Relaxed structures from a DFT study of gaseous Nb(SH); name: (sulfanyl)niobium

They can include metastable forms and fragments. An ion may have rearranged or come apart. Learned potentials proposed many of the starting structures.

The neutral form of Nb(SH) (1 H, 1 Nb and 1 S atoms, quintet), relaxed in ωB97X-D3(BJ):
3
pbc="F F F"
Nb 0.514 -1.032 1.24
S -0.755 0.261 -0.246
H 0.241 0.771 -0.994

The cation of Nb(SH) (1 H, 1 Nb and 1 S atoms, charge +1, quartet), relaxed in ωB97X-D3(BJ):
3
pbc="F F F"
Nb 0.5 -1.024 1.213
S -0.737 0.246 -0.222
H 0.237 0.778 -0.991

The anion of Nb(SH) (1 H, 1 Nb and 1 S atoms, charge -1, quartet), relaxed in ωB97X-D3(BJ):
3
pbc="F F F"
Nb 0.533 -1.066 1.261
S -0.768 0.279 -0.259
H 0.235 0.787 -1.002
